Relaxed structures: P6/mmm YCo5(0001) on Fm-3m Mg2Si(111)

3 cells of YCo5(0001) on 4 of Mg2Si(111), with [01-10] along [10-1]; the film is strained by +4.9% and +4.9% in the plane and −5.4% along its normal. The learned potential PET-MAD placed the film on the substrate, for up to three pairs of terminations. DFT then relaxed up to 6 Å on each side of the interface, with the rest of the substrate held and the rest of the film rigid, and the same atoms of each slab alone.

The interface (45 Co, 56 Mg, 28 Si and 9 Y atoms), relaxed in r2SCAN+rVV10:
138
Lattice="8.9404 0 0 -4.4702 7.7426 0 0 0 48" pbc="T T F"
Mg 0 2.584 6.957
Mg 4.47 2.584 6.957
Mg -2.235 6.455 6.957
Mg 2.235 6.455 6.957
Si 0 0.001 7.636
Si 4.47 0.001 7.636
Si -2.235 3.872 7.636
Si 2.235 3.872 7.636
Mg 2.236 1.291 8.627
Mg 6.707 1.291 8.627
Mg 0.001 5.162 8.627
Mg 4.472 5.162 8.627
Mg 0.001 0.001 10.406
Mg 4.471 0.001 10.406
Mg -2.234 3.872 10.406
Mg 2.236 3.872 10.406
Si 2.236 1.291 11.339
Si 6.706 1.291 11.339
Si 0 5.162 11.339
Si 4.471 5.162 11.339
Mg 0 2.581 12.235
Mg 4.47 2.581 12.235
Mg -2.235 6.452 12.235
Mg 2.235 6.452 12.235
Mg 2.235 1.29 14.06
Mg 6.705 1.29 14.06
Mg 0 5.162 14.06
Mg 4.47 5.162 14.06
Si 0 2.581 14.972
Si 4.47 2.581 14.972
Si -2.235 6.452 14.972
Si 2.235 6.452 14.972
Mg 0 0 15.885
Mg 4.47 0 15.885
Mg -2.235 3.871 15.885
Mg 2.235 3.871 15.885
Mg 0 2.581 17.709
Mg 4.47 2.581 17.709
Mg -2.235 6.452 17.709
Mg 2.235 6.452 17.709
Si 0 0 18.622
Si 4.47 0 18.622
Si -2.235 3.871 18.622
Si 2.235 3.871 18.622
Mg 2.235 1.29 19.534
Mg 6.705 1.29 19.534
Mg 0 5.162 19.534
Mg 4.47 5.162 19.534
Mg 0 0 21.359
Mg 4.47 0 21.359
Mg -2.235 3.871 21.359
Mg 2.235 3.871 21.359
Si 2.235 1.29 22.272
Si 6.705 1.29 22.272
Si 0 5.162 22.272
Si 4.47 5.162 22.272
Mg 0 2.581 23.184
Mg 4.47 2.581 23.184
Mg -2.235 6.452 23.184
Mg 2.235 6.452 23.184
Mg 2.235 1.29 25.009
Mg 6.705 1.29 25.009
Mg 0 5.162 25.009
Mg 4.47 5.162 25.009
Si 0.044 2.555 25.835
Si 4.424 2.554 25.84
Si -2.244 6.502 25.849
Mg 6.7 3.872 26.053
Si 2.235 6.452 26.1
Mg 2.268 3.943 27.192
Mg 0.038 7.662 27.181
Mg 4.395 7.735 27.184
Mg -0.553 2.907 28.278
Mg 5.017 2.861 28.283
Mg -2.211 5.804 28.305
Mg 2.23 6.452 29.46
Mg 2.233 1.293 29.605
Si 8.289 1.013 30.027
Si 3.428 3.9 30.033
Si -0.522 6.77 30.002
Si 6.67 3.845 30.153
Mg 5.354 1.289 30.706
Mg 0.688 3.937 30.669
Mg 5.16 6.36 30.68
Co -1.49 5.231 31.844
Co 2.982 0.03 31.89
Co 0.753 1.258 31.901
Co -1.423 2.564 31.859
Co 2.942 2.562 31.895
Co 5.143 3.855 31.87
Co 2.903 5.16 31.885
Co 0.768 6.451 31.876
Co 3.041 7.681 31.891
Co 8.193 1.263 33.744
Co -2.23 3.898 33.689
Co 3.642 3.891 33.746
Co -0.742 6.485 33.743
Co 2.21 6.451 33.745
Co 2.22 1.286 33.768
Y 5.209 1.313 33.829
Y 0.707 3.872 33.827
Y 5.196 6.438 33.827
Co 7.428 0.009 35.625
Co 0.716 1.3 35.609
Co 2.961 2.588 35.643
Co 7.423 2.595 35.624
Co 5.197 3.876 35.599
Co -1.506 5.172 35.589
Co 2.972 5.174 35.613
Co 0.726 6.457 35.649
Co -1.513 7.741 35.629
Co 2.213 1.301 37.506
Y 5.193 1.301 37.506
Co 8.174 1.301 37.506
Y 0.723 3.882 37.506
Co 3.703 3.882 37.506
Co 6.684 3.882 37.506
Co -0.767 6.463 37.506
Co 2.213 6.463 37.506
Y 5.193 6.463 37.506
Co 2.958 0.01 39.345
Co 7.428 0.01 39.345
Co 0.723 1.301 39.345
Co 2.958 2.591 39.345
Co 7.428 2.591 39.345
Co 5.193 3.882 39.345
Co -1.512 5.172 39.345
Co 2.958 5.172 39.345
Co 0.723 6.463 39.345
Co 2.213 1.301 41.185
Y 5.193 1.301 41.185
Co 8.174 1.301 41.185
Y 0.723 3.882 41.185
Co 3.703 3.882 41.185
Co 6.684 3.882 41.185
Co -0.767 6.463 41.185
Co 2.213 6.463 41.185
Y 5.193 6.463 41.185

The strained slab of P6/mmm YCo5(0001) alone (45 Co and 9 Y atoms), relaxed in r2SCAN+rVV10:
54
Lattice="8.9404 0 0 -4.4702 7.7426 0 0 0 22.4" pbc="T T F"
Co 0.738 1.289 6.516
Co 7.443 2.579 6.515
Co 5.208 3.87 6.516
Co 2.973 5.16 6.515
Co 0.738 6.45 6.516
Co -1.497 7.741 6.515
Co 2.973 2.579 6.712
Co -1.497 5.16 6.712
Co 2.973 7.741 6.712
Y 5.208 1.289 8.337
Y 0.738 3.87 8.337
Y 5.208 6.45 8.337
Co 2.156 1.163 8.367
Co -0.68 1.414 8.367
Co 6.626 3.744 8.367
Co 3.791 3.995 8.367
Co 2.156 6.325 8.367
Co -0.68 6.576 8.367
Co 2.973 2.579 10.189
Co -1.497 5.16 10.189
Co 2.973 7.741 10.189
Co 0.738 1.289 10.268
Co 7.443 2.579 10.266
Co 5.208 3.87 10.268
Co 2.973 5.16 10.266
Co 0.738 6.45 10.268
Co -1.497 7.741 10.266
Co 2.228 1.289 12.12
Y 5.208 1.289 12.12
Co 8.188 1.289 12.12
Y 0.738 3.87 12.12
Co 3.718 3.87 12.12
Co 6.698 3.87 12.12
Co -0.752 6.45 12.12
Co 2.228 6.45 12.12
Y 5.208 6.45 12.12
Co 0.738 1.289 13.959
Co 2.973 2.579 13.959
Co 7.443 2.579 13.959
Co 5.208 3.87 13.959
Co -1.497 5.16 13.959
Co 2.973 5.16 13.959
Co 0.738 6.45 13.959
Co -1.497 7.741 13.959
Co 2.973 7.741 13.959
Co 2.228 1.289 15.799
Y 5.208 1.289 15.799
Co 8.188 1.289 15.799
Y 0.738 3.87 15.799
Co 3.718 3.87 15.799
Co 6.698 3.87 15.799
Co -0.752 6.45 15.799
Co 2.228 6.45 15.799
Y 5.208 6.45 15.799
